Relaxed structures: P63/mmc NiAs(10-10) on Pcca BiGaO3(100)

6 cells of NiAs(10-10) on 2 of BiGaO3(100), with [0001] along [001]; the film is strained by −1.2% and −4.6% in the plane and +3.3% along its normal. The learned potential PET-MAD placed the film on the substrate, for up to three pairs of terminations. DFT then relaxed up to 6 Å on each side of the interface, with the rest of the substrate held and the rest of the film rigid, and the same atoms of each slab alone.

The interface (48 As, 28 Bi, 28 Ga, 48 Ni and 84 O atoms), relaxed in r2SCAN+rVV10:
236
Lattice="0 9.8779 0 -10.2863 0 0 0 0 44.8" pbc="T T F"
O -6.607 4.163 6.626
O -1.464 4.163 6.626
O -7.17 6.975 6.733
O -2.027 6.975 6.733
O -8.633 9.649 6.748
O -3.49 9.649 6.748
Bi -5.5 5.827 7.078
Bi -0.357 5.827 7.078
Bi -10.026 1.045 7.511
Bi -4.883 1.045 7.511
Ga -7.618 8.46 7.649
Ga -2.475 8.46 7.649
Ga -7.536 3.908 8.152
Ga -2.393 3.908 8.152
O -9.313 4.083 8.329
O -4.17 4.083 8.329
O -6.074 9.347 8.261
O -0.931 9.347 8.261
O -6.884 2.423 9.024
O -1.741 2.423 9.024
O -6.596 5.306 9.232
O -1.452 5.306 9.232
O -8.332 7.8 9.256
O -3.189 7.8 9.256
O -9.204 0.722 9.506
O -4.06 0.722 9.506
Bi -10.248 8.764 10.243
Bi -5.105 8.764 10.243
Ga -7.69 1.407 10.339
Ga -2.547 1.407 10.339
Bi -10.244 3.749 10.305
Bi -5.101 3.749 10.305
Ga -7.721 6.405 10.311
Ga -2.578 6.405 10.311
O -9.201 5.54 10.995
O -4.058 5.54 10.995
O -6.373 0.478 11.187
O -1.23 0.478 11.187
O -8.448 2.521 11.636
O -3.305 2.521 11.636
O -6.964 7.296 11.756
O -1.821 7.296 11.756
O -6.33 4.435 12.161
O -1.187 4.435 12.161
O -9.099 9.374 12.161
O -3.956 9.374 12.161
Bi -5.143 1.125 13.002
Bi 0 1.125 13.002
Ga -7.715 3.549 13.002
Ga -2.572 3.549 13.002
Bi -5.143 6.064 13.002
Bi 0 6.064 13.002
Ga -7.715 8.488 13.002
Ga -2.572 8.488 13.002
O -9.099 4.435 13.843
O -3.956 4.435 13.843
O -6.33 9.374 13.843
O -1.187 9.374 13.843
O -6.997 2.47 14.355
O -1.854 2.47 14.355
O -8.432 7.408 14.355
O -3.289 7.408 14.355
O -9.099 0.504 14.868
O -3.956 0.504 14.868
O -6.33 5.443 14.868
O -1.187 5.443 14.868
Ga -7.715 1.39 15.709
Ga -2.572 1.39 15.709
Bi -5.143 3.814 15.709
Bi 0 3.814 15.709
Ga -7.715 6.329 15.709
Ga -2.572 6.329 15.709
Bi -5.143 8.753 15.709
Bi 0 8.753 15.709
O -6.33 0.504 16.55
O -1.187 0.504 16.55
O -9.099 5.443 16.55
O -3.956 5.443 16.55
O -8.432 2.47 17.062
O -3.289 2.47 17.062
O -6.997 7.408 17.062
O -1.854 7.408 17.062
O -6.33 4.435 17.574
O -1.187 4.435 17.574
O -9.099 9.374 17.574
O -3.956 9.374 17.574
Bi -5.143 1.125 18.416
Bi 0 1.125 18.416
Ga -7.715 3.549 18.416
Ga -2.572 3.549 18.416
Bi -5.143 6.064 18.416
Bi 0 6.064 18.416
Ga -7.715 8.488 18.416
Ga -2.572 8.488 18.416
O -9.099 4.435 19.257
O -3.956 4.435 19.257
O -6.33 9.374 19.257
O -1.187 9.374 19.257
O -3.316 7.338 19.691
O -8.464 7.36 19.701
O -6.971 2.537 19.793
O -1.859 2.533 19.793
O -3.942 0.473 20.275
O -9.084 0.571 20.267
O -6.192 5.618 20.407
O -1.022 5.575 20.427
Ga -7.737 1.461 21.125
Ga -2.624 1.45 21.093
Bi -5.179 3.844 21.131
Ga -7.712 6.419 21.095
Ga -2.51 6.432 21.08
Bi -10.257 3.831 21.158
Bi -5.186 8.784 21.178
Bi -0.032 8.849 21.206
O -6.31 0.615 21.946
O -1.19 0.678 21.948
O -3.57 5.236 22.028
O -8.809 5.274 22.052
O -1.933 7.753 22.236
O -3.465 2.44 22.42
O -7.12 7.625 22.364
O -8.393 2.552 22.467
O -9.231 9.617 23.046
O -6.108 4.452 23.15
O -0.993 3.946 23.243
O -4.166 9.322 23.207
Ga -2.811 3.928 23.276
Ga -7.895 4.135 23.293
Ga -7.912 8.54 23.746
Ga -2.508 8.662 23.73
Bi -0.2 1.27 23.911
Bi -5.436 0.995 23.962
Bi -4.882 6.111 24.115
O -3.704 4.527 24.733
O -6.722 9.465 24.738
O -1.48 9.745 24.717
Bi -0.104 5.542 24.848
O -8.681 4.361 24.9
O -2.844 7.263 24.947
O -8.897 7.393 24.883
As -2.383 2.713 26.555
As -9.309 2.107 26.705
As -5.775 6.992 26.708
As -2.447 7.391 26.724
As -9.045 7.805 26.668
As -5.782 2.344 26.77
Ni -0.39 6.205 27.49
Ni -7.611 3.645 27.748
Ni -0.501 3.658 27.692
Ni -7.126 8.618 27.697
Ni -0.676 8.635 27.696
Ni -3.804 1.292 27.784
Ni -1.001 1.261 27.767
Ni -4.169 3.694 27.778
Ni -4.311 8.55 27.785
Ni -7.533 1.226 27.894
Ni -3.968 6.135 27.912
Ni -7.69 6.225 27.855
As -2.259 4.854 28.715
As -5.875 4.978 28.736
As -9.3 0.039 28.762
As -5.694 0.201 28.776
As -9.234 4.904 28.838
As -2.439 9.646 28.801
As -0.649 7.31 29.732
As -0.657 2.388 29.781
As -7.518 2.549 29.842
As -4.047 2.538 29.82
As -7.522 7.554 29.802
As -4.101 7.389 29.873
Ni -9.195 1.237 30.895
Ni -2.408 1.212 30.878
Ni -5.786 1.263 30.905
Ni -9.295 3.699 30.923
Ni -5.785 3.719 30.92
Ni -2.299 3.688 30.911
Ni -9.169 6.172 30.898
Ni -5.885 6.19 30.895
Ni -2.368 6.151 30.903
Ni -9.295 8.64 30.909
Ni -2.347 8.615 30.942
Ni -5.767 8.667 30.934
As -7.513 0.005 32.019
As -4.085 0.005 32.019
As -0.656 0.005 32.019
As -7.513 4.944 32.019
As -4.085 4.944 32.019
As -0.656 4.944 32.019
As -9.228 2.474 32.982
As -5.799 2.474 32.982
As -2.37 2.474 32.982
As -9.228 7.413 32.982
As -5.799 7.413 32.982
As -2.37 7.413 32.982
Ni -7.513 1.244 34.094
Ni -4.085 1.244 34.094
Ni -0.656 1.244 34.094
Ni -7.514 3.704 34.095
Ni -4.085 3.704 34.095
Ni -0.656 3.704 34.095
Ni -7.513 6.183 34.094
Ni -4.085 6.183 34.094
Ni -0.656 6.183 34.094
Ni -7.514 8.643 34.095
Ni -4.085 8.643 34.095
Ni -0.656 8.643 34.095
As -9.228 0.005 35.159
As -5.799 0.005 35.159
As -2.37 0.005 35.159
As -9.228 4.944 35.159
As -5.799 4.944 35.159
As -2.37 4.944 35.159
As -7.515 2.472 36.233
As -4.086 2.472 36.233
As -0.657 2.472 36.233
As -7.515 7.411 36.233
As -4.086 7.411 36.233
As -0.657 7.411 36.233
Ni -9.228 1.203 37.164
Ni -5.799 1.203 37.164
Ni -2.37 1.203 37.164
Ni -9.23 3.739 37.16
Ni -5.801 3.739 37.16
Ni -2.373 3.739 37.16
Ni -9.228 6.142 37.164
Ni -5.799 6.142 37.164
Ni -2.37 6.142 37.164
Ni -9.23 8.678 37.16
Ni -5.801 8.678 37.16
Ni -2.373 8.678 37.16
As -7.513 0.001 38.308
As -4.084 0.001 38.308
As -0.655 0.001 38.308
As -7.513 4.94 38.308
As -4.084 4.94 38.308
As -0.655 4.94 38.308

The strained slab of P63/mmc NiAs(10-10) alone (48 As and 48 Ni atoms), relaxed in r2SCAN+rVV10:
96
Lattice="0 9.8779 0 -10.2863 0 0 0 0 25.6" pbc="T T F"
As -5.785 2.299 6.975
As -9.271 2.575 7.044
As -2.442 2.911 6.97
As -5.785 7.23 6.969
As -9.24 7.572 7.043
As -2.442 7.84 6.976
Ni -3.842 1.413 8.108
Ni -0.962 1.383 8.074
Ni -7.28 3.819 8.079
Ni -4.38 3.792 8.109
Ni -3.848 6.349 8.11
Ni -0.942 6.321 8.08
Ni -4.385 8.728 8.108
Ni -7.264 8.758 8.073
Ni -7.618 1.428 8.167
Ni -0.603 3.77 8.167
Ni -7.625 6.371 8.167
Ni -0.609 8.713 8.167
As -9.256 0.131 9.014
As -9.256 5.069 9.017
As -5.781 0.368 9.065
As -2.439 4.841 9.062
As -5.788 5.301 9.063
As -2.446 9.773 9.065
As -0.678 2.457 10.137
As -4.112 2.604 10.147
As -7.547 2.741 10.139
As -0.678 7.399 10.139
As -4.114 7.538 10.147
As -7.548 7.684 10.137
Ni -2.439 1.343 11.227
Ni -9.172 1.365 11.2
Ni -5.873 1.393 11.222
Ni -9.341 3.838 11.197
Ni -2.349 3.81 11.22
Ni -5.79 3.86 11.228
Ni -9.171 6.304 11.198
Ni -5.876 6.332 11.22
Ni -2.437 6.283 11.228
Ni -2.352 8.749 11.222
Ni -9.34 8.777 11.199
Ni -5.788 8.799 11.226
As -7.542 0.132 12.325
As -4.113 0.132 12.325
As -0.684 0.132 12.325
As -7.542 5.071 12.325
As -4.113 5.071 12.325
As -0.684 5.071 12.325
As -9.256 2.602 13.288
As -5.827 2.602 13.288
As -2.398 2.602 13.288
As -9.256 7.541 13.288
As -5.827 7.541 13.288
As -2.398 7.541 13.288
Ni -7.541 1.372 14.401
Ni -4.113 1.372 14.401
Ni -0.684 1.372 14.401
Ni -7.542 3.832 14.402
Ni -4.113 3.832 14.402
Ni -0.685 3.832 14.402
Ni -7.541 6.311 14.401
Ni -4.113 6.311 14.401
Ni -0.684 6.311 14.401
Ni -7.542 8.771 14.402
Ni -4.113 8.771 14.402
Ni -0.685 8.771 14.402
As -9.256 0.132 15.465
As -5.827 0.132 15.465
As -2.398 0.132 15.465
As -9.256 5.071 15.465
As -5.827 5.071 15.465
As -2.398 5.071 15.465
As -7.543 2.599 16.54
As -4.114 2.599 16.54
As -0.685 2.599 16.54
As -7.543 7.538 16.54
As -4.114 7.538 16.54
As -0.685 7.538 16.54
Ni -9.256 1.33 17.471
Ni -5.827 1.33 17.471
Ni -2.399 1.33 17.471
Ni -9.258 3.866 17.467
Ni -5.83 3.866 17.467
Ni -2.401 3.866 17.467
Ni -9.256 6.269 17.471
Ni -5.827 6.269 17.471
Ni -2.399 6.269 17.471
Ni -9.258 8.805 17.467
Ni -5.83 8.805 17.467
Ni -2.401 8.805 17.467
As -7.541 0.128 18.615
As -4.112 0.128 18.615
As -0.684 0.128 18.615
As -7.541 5.067 18.615
As -4.112 5.067 18.615
As -0.684 5.067 18.615
